Relaxed structures: I4/mmm Sr2ZnN2(001) on P-4m2 InGaAs2(001) [zincblende (100)]

5 cells of Sr2ZnN2(001) on 4 of InGaAs2(001), with [120] along [010]; the film is strained by −3.9% and −3.9% in the plane and +2.1% along its normal. The learned potential PET-MAD placed the film on the substrate, for up to three pairs of terminations. DFT then relaxed up to 6 Å on each side of the interface, with the rest of the substrate held and the rest of the film rigid, and the same atoms of each slab alone.

The interface (32 As, 16 Ga, 16 In, 40 N, 40 Sr and 20 Zn atoms), relaxed in r2SCAN+rVV10:
164
Lattice="0 8.2574 0 -8.2574 0 0 0 0 61.44" pbc="T T F"
As -2.068 0.227 6.719
Ga -6.193 2.06 6.687
As -2.066 3.893 6.72
As -6.197 4.356 6.719
Ga -2.064 6.188 6.687
As -6.195 8.022 6.72
In -4.131 4.124 8.407
In -0.003 4.122 8.41
In -4.131 8.251 8.41
In -0.003 8.253 8.407
As -4.124 2.06 10.028
As -0.003 2.058 10.028
As -8.253 6.189 10.028
As -4.132 6.186 10.028
Ga -6.193 2.064 11.381
Ga -2.064 2.064 11.381
Ga -6.193 6.193 11.381
Ga -2.064 6.193 11.381
As -6.193 0 12.744
As -2.064 0 12.744
As -6.193 4.129 12.744
As -2.064 4.129 12.744
In -4.129 0 14.346
In 0 0 14.346
In -4.129 4.129 14.346
In 0 4.129 14.346
As -4.129 2.064 15.947
As 0 2.064 15.947
As -4.129 6.193 15.947
As 0 6.193 15.947
Ga -6.193 2.064 17.31
Ga -2.064 2.064 17.31
Ga -6.193 6.193 17.31
Ga -2.064 6.193 17.31
As -6.193 0 18.673
As -2.064 0 18.673
As -6.193 4.129 18.673
As -2.064 4.129 18.673
In -4.129 0 20.275
In 0 0 20.275
In -4.129 4.129 20.275
In 0 4.129 20.275
As -4.129 2.064 21.876
As 0 2.064 21.876
As -4.129 6.193 21.876
As 0 6.193 21.876
Ga -6.193 2.064 23.239
Ga -2.064 2.064 23.239
Ga -6.193 6.193 23.239
Ga -2.064 6.193 23.239
As -2.04 0 24.625
As -6.197 4.131 24.579
As -2.083 4.129 24.625
As -6.192 8.255 24.578
In -8.227 4.174 26.198
In -4.188 4.272 26.222
In -8.196 8.115 26.23
In -4.158 8.213 26.19
Ga -2.07 2.063 27.601
As -4.353 2.096 27.843
As -8.044 2.033 27.852
As -0.152 6.134 27.91
As -3.951 6.253 27.898
Ga -6.175 6.197 28.936
Sr -5.243 0.585 30.792
Sr -7.081 3.553 30.791
N -6.164 6.199 30.774
Sr -3.544 5.332 30.859
Sr -0.524 7.067 30.869
Sr -2.031 2.071 31.02
N -7.785 1.149 31.36
N -4.537 2.992 31.358
N -1.125 4.526 31.365
N -2.943 7.87 31.364
Zn -6.163 6.201 32.672
Zn -7.785 1.212 33.159
Zn -4.537 2.935 33.157
Zn -1.175 4.546 33.164
Zn -2.893 7.857 33.163
N -6.162 6.204 34.472
N -7.801 1.259 34.982
N -4.521 2.892 34.98
N -1.215 4.565 34.985
N -2.85 7.843 34.984
Sr -5.333 0.423 35.113
Sr -6.99 3.727 35.113
Sr -3.685 5.374 35.116
Sr -0.381 7.033 35.117
Sr -2.033 2.075 35.176
Sr -7.813 1.25 37.523
Sr -4.51 2.901 37.523
Sr -1.207 4.553 37.523
Sr -6.161 6.204 37.523
Sr -2.858 7.856 37.523
N -5.337 0.423 37.761
N -2.034 2.074 37.761
N -6.988 3.726 37.761
N -3.685 5.377 37.761
N -0.382 7.029 37.761
Zn -5.336 0.424 39.588
Zn -2.033 2.076 39.588
Zn -6.987 3.727 39.588
Zn -3.684 5.379 39.588
Zn -0.381 7.03 39.588
N -5.335 0.423 41.414
N -2.032 2.075 41.414
N -6.986 3.726 41.414
N -3.683 5.378 41.414
N -0.38 7.029 41.414
Sr -7.812 1.251 41.65
Sr -4.509 2.902 41.65
Sr -1.206 4.554 41.65
Sr -6.16 6.205 41.65
Sr -2.857 7.857 41.65
Sr -5.336 0.424 44.046
Sr -2.033 2.076 44.046
Sr -6.987 3.727 44.046
Sr -3.684 5.379 44.046
Sr -0.381 7.03 44.046
N -7.814 1.248 44.284
N -4.511 2.9 44.284
N -1.208 4.551 44.284
N -6.162 6.203 44.284
N -2.86 7.854 44.284
Zn -7.813 1.25 46.111
Zn -4.51 2.901 46.111
Zn -1.207 4.553 46.111
Zn -6.162 6.204 46.111
Zn -2.859 7.856 46.111
N -7.812 1.249 47.937
N -4.509 2.901 47.937
N -1.206 4.552 47.937
N -6.16 6.204 47.937
N -2.857 7.855 47.937
Sr -5.335 0.425 48.173
Sr -2.032 2.076 48.173
Sr -6.986 3.728 48.173
Sr -3.683 5.379 48.173
Sr -0.38 7.031 48.173
Sr -7.817 1.249 50.565
Sr -4.515 2.901 50.565
Sr -1.212 4.552 50.565
Sr -6.166 6.204 50.565
Sr -2.863 7.855 50.565
N -5.34 0.422 50.779
N -2.038 2.073 50.779
N -6.992 3.725 50.779
N -3.689 5.376 50.779
N -0.386 7.028 50.779
Zn -5.336 0.423 52.602
Zn -2.033 2.075 52.602
Zn -6.988 3.726 52.602
Zn -3.685 5.378 52.602
Zn -0.382 7.029 52.602
N -5.333 0.421 54.42
N -2.03 2.072 54.42
N -6.984 3.724 54.42
N -3.681 5.375 54.42
N -0.378 7.027 54.42
Sr -7.808 1.249 54.783
Sr -4.505 2.9 54.783
Sr -1.202 4.552 54.783
Sr -6.157 6.203 54.783
Sr -2.854 7.855 54.783

The strained slab of I4/mmm Sr2ZnN2(001) alone (40 N, 40 Sr and 20 Zn atoms), relaxed in r2SCAN+rVV10:
100
Lattice="0 8.2574 0 -8.2574 0 0 0 0 38.4" pbc="T T F"
Sr -5.334 0.432 7.316
Sr -2.031 2.084 7.316
Sr -6.986 3.735 7.316
Sr -3.683 5.387 7.316
Sr -0.38 7.038 7.316
N -7.812 1.258 7.614
N -4.509 2.909 7.614
N -1.206 4.561 7.614
N -6.16 6.212 7.614
N -2.857 7.864 7.614
Zn -7.812 1.258 9.436
Zn -4.509 2.909 9.436
Zn -1.206 4.561 9.436
Zn -6.16 6.213 9.436
Zn -2.857 7.864 9.436
N -7.812 1.258 11.259
N -4.509 2.909 11.259
N -1.206 4.561 11.259
N -6.16 6.212 11.259
N -2.858 7.864 11.259
Sr -5.335 0.432 11.498
Sr -2.032 2.084 11.498
Sr -6.986 3.735 11.498
Sr -3.683 5.387 11.498
Sr -0.38 7.038 11.498
Sr -7.811 1.258 13.872
Sr -4.509 2.91 13.872
Sr -1.206 4.561 13.872
Sr -6.16 6.213 13.872
Sr -2.857 7.864 13.872
N -5.335 0.431 14.11
N -2.033 2.083 14.11
N -6.987 3.734 14.11
N -3.684 5.386 14.11
N -0.381 7.037 14.11
Zn -5.335 0.433 15.936
Zn -2.032 2.084 15.936
Zn -6.986 3.736 15.936
Zn -3.683 5.387 15.936
Zn -0.38 7.038 15.936
N -5.333 0.432 17.763
N -2.03 2.083 17.763
N -6.985 3.735 17.763
N -3.682 5.386 17.763
N -0.379 7.038 17.763
Sr -7.811 1.259 17.998
Sr -4.508 2.91 17.998
Sr -1.205 4.562 17.998
Sr -6.159 6.213 17.998
Sr -2.856 7.865 17.998
Sr -5.334 0.433 20.395
Sr -2.031 2.084 20.395
Sr -6.986 3.736 20.395
Sr -3.683 5.387 20.395
Sr -0.38 7.038 20.395
N -7.813 1.257 20.633
N -4.51 2.908 20.633
N -1.207 4.56 20.633
N -6.161 6.211 20.633
N -2.858 7.863 20.633
Zn -7.812 1.258 22.459
Zn -4.509 2.91 22.459
Zn -1.206 4.561 22.459
Zn -6.16 6.213 22.459
Zn -2.857 7.864 22.459
N -7.811 1.258 24.286
N -4.508 2.909 24.286
N -1.205 4.561 24.286
N -6.159 6.212 24.286
N -2.856 7.864 24.286
Sr -5.333 0.433 24.521
Sr -2.03 2.085 24.521
Sr -6.985 3.736 24.521
Sr -3.682 5.388 24.521
Sr -0.379 7.039 24.521
Sr -7.816 1.258 26.913
Sr -4.513 2.909 26.913
Sr -1.21 4.561 26.913
Sr -6.165 6.212 26.913
Sr -2.862 7.864 26.913
N -5.339 0.43 27.127
N -2.036 2.082 27.127
N -6.991 3.733 27.127
N -3.688 5.385 27.127
N -0.385 7.036 27.127
Zn -5.335 0.432 28.951
Zn -2.032 2.083 28.951
Zn -6.987 3.735 28.951
Zn -3.683 5.386 28.951
Zn -0.381 7.038 28.951
N -5.331 0.429 30.769
N -2.028 2.08 30.769
N -6.983 3.732 30.769
N -3.68 5.383 30.769
N -0.377 7.035 30.769
Sr -7.807 1.257 31.131
Sr -4.504 2.909 31.131
Sr -1.201 4.56 31.131
Sr -6.155 6.212 31.131
Sr -2.852 7.863 31.131

The interface (32 As, 16 Ga, 16 In, 40 N, 40 Sr and 20 Zn atoms), relaxed in r2SCAN+rVV10:
164
Lattice="0 8.2574 0 -8.2574 0 0 0 0 61.44" pbc="T T F"
In 0 0.005 6.72
In -4.129 4.133 6.72
As -4.127 1.664 6.971
As 0.001 2.473 6.969
As -8.255 5.793 6.971
As -4.128 6.602 6.969
Ga -6.194 2.063 8.421
Ga -2.065 2.064 8.42
Ga -6.193 6.193 8.42
Ga -2.065 6.191 8.421
As -6.18 4.128 9.817
As -2.076 4.127 9.818
As -6.205 8.255 9.818
As -2.051 8.256 9.817
In -4.129 0 11.415
In 0 0 11.415
In -4.129 4.129 11.415
In 0 4.129 11.415
As -4.129 2.064 13.017
As 0 2.064 13.017
As -4.129 6.193 13.017
As 0 6.193 13.017
Ga -6.193 2.064 14.38
Ga -2.064 2.064 14.38
Ga -6.193 6.193 14.38
Ga -2.064 6.193 14.38
As -6.193 0 15.742
As -2.064 0 15.742
As -6.193 4.129 15.742
As -2.064 4.129 15.742
In -4.129 0 17.344
In 0 0 17.344
In -4.129 4.129 17.344
In 0 4.129 17.344
As -4.129 2.064 18.946
As 0 2.064 18.946
As -4.129 6.193 18.946
As 0 6.193 18.946
Ga -6.193 2.064 20.309
Ga -2.064 2.064 20.309
Ga -6.193 6.193 20.309
Ga -2.064 6.193 20.309
As -6.193 0 21.671
As -2.064 0 21.671
As -6.193 4.129 21.671
As -2.064 4.129 21.671
In -4.129 0 23.273
In 0 0 23.273
In -4.129 4.129 23.273
In 0 4.129 23.273
As -4.114 2.046 24.83
As -4.146 6.212 24.83
As -8.236 2.089 24.921
As -0.021 6.169 24.921
Ga -6.08 1.997 26.288
Ga -2.134 2.006 26.273
Ga -6.125 6.252 26.276
Ga -2.178 6.26 26.285
In -0.002 4.126 27.398
As -6.5 0.006 27.696
As -2.503 4.106 27.722
As -5.758 4.151 27.725
As -1.753 8.252 27.691
In -4.124 0.002 28.752
N -4.116 0.003 30.828
Sr -6.72 0.855 30.824
Sr -3.206 2.655 30.799
Sr -5.027 5.607 30.8
Sr -1.515 7.409 30.82
Sr -8.244 4.132 30.977
N -0.885 1.674 31.323
N -5.752 3.21 31.349
N -2.479 5.053 31.347
N -7.348 6.59 31.323
Zn -4.119 0.004 32.712
Zn -0.842 1.657 33.126
Zn -5.754 3.266 33.147
Zn -2.481 4.999 33.145
Zn -7.395 6.607 33.126
N -4.119 0.004 34.518
N -0.808 1.646 34.95
N -5.761 3.313 34.97
N -2.478 4.952 34.968
N -7.43 6.619 34.95
Sr -6.597 0.831 35.094
Sr -3.29 2.482 35.094
Sr -8.248 4.133 35.147
Sr -4.948 5.784 35.094
Sr -1.642 7.434 35.094
Sr -4.119 0.004 37.503
Sr -0.816 1.656 37.503
Sr -5.77 3.307 37.503
Sr -2.467 4.959 37.503
Sr -7.422 6.61 37.503
N -6.597 0.829 37.741
N -3.294 2.48 37.741
N -8.249 4.132 37.741
N -4.946 5.783 37.741
N -1.643 7.434 37.741
Zn -6.596 0.83 39.568
Zn -3.293 2.482 39.568
Zn -8.248 4.133 39.568
Zn -4.945 5.785 39.568
Zn -1.642 7.436 39.568
N -6.595 0.829 41.394
N -3.292 2.481 41.394
N -8.247 4.132 41.394
N -4.944 5.784 41.394
N -1.641 7.435 41.394
Sr -4.118 0.005 41.63
Sr -0.815 1.657 41.63
Sr -5.769 3.308 41.63
Sr -2.466 4.96 41.63
Sr -7.421 6.611 41.63
Sr -6.596 0.83 44.026
Sr -3.293 2.482 44.026
Sr -8.248 4.133 44.026
Sr -4.945 5.785 44.026
Sr -1.642 7.436 44.026
N -4.12 0.003 44.264
N -0.817 1.654 44.264
N -5.772 3.306 44.264
N -2.469 4.957 44.264
N -7.423 6.609 44.264
Zn -4.119 0.004 46.091
Zn -0.816 1.656 46.091
Zn -5.771 3.307 46.091
Zn -2.468 4.959 46.091
Zn -7.422 6.61 46.091
N -4.118 0.004 47.917
N -0.815 1.655 47.917
N -5.769 3.307 47.917
N -2.466 4.958 47.917
N -7.421 6.61 47.917
Sr -6.595 0.831 48.153
Sr -3.292 2.482 48.153
Sr -8.247 4.134 48.153
Sr -4.944 5.785 48.153
Sr -1.641 7.437 48.153
Sr -4.124 0.004 50.544
Sr -0.821 1.655 50.544
Sr -5.775 3.307 50.544
Sr -2.472 4.958 50.544
Sr -7.427 6.61 50.544
N -6.601 0.828 50.759
N -3.298 2.479 50.759
N -8.253 4.131 50.759
N -4.95 5.782 50.759
N -1.647 7.434 50.759
Zn -6.597 0.829 52.582
Zn -3.294 2.481 52.582
Zn -8.248 4.132 52.582
Zn -4.945 5.784 52.582
Zn -1.643 7.435 52.582
N -6.593 0.827 54.4
N -3.29 2.478 54.4
N -8.245 4.13 54.4
N -4.942 5.781 54.4
N -1.639 7.433 54.4
Sr -4.114 0.003 54.763
Sr -0.811 1.655 54.763
Sr -5.766 3.306 54.763
Sr -2.463 4.958 54.763
Sr -7.417 6.609 54.763
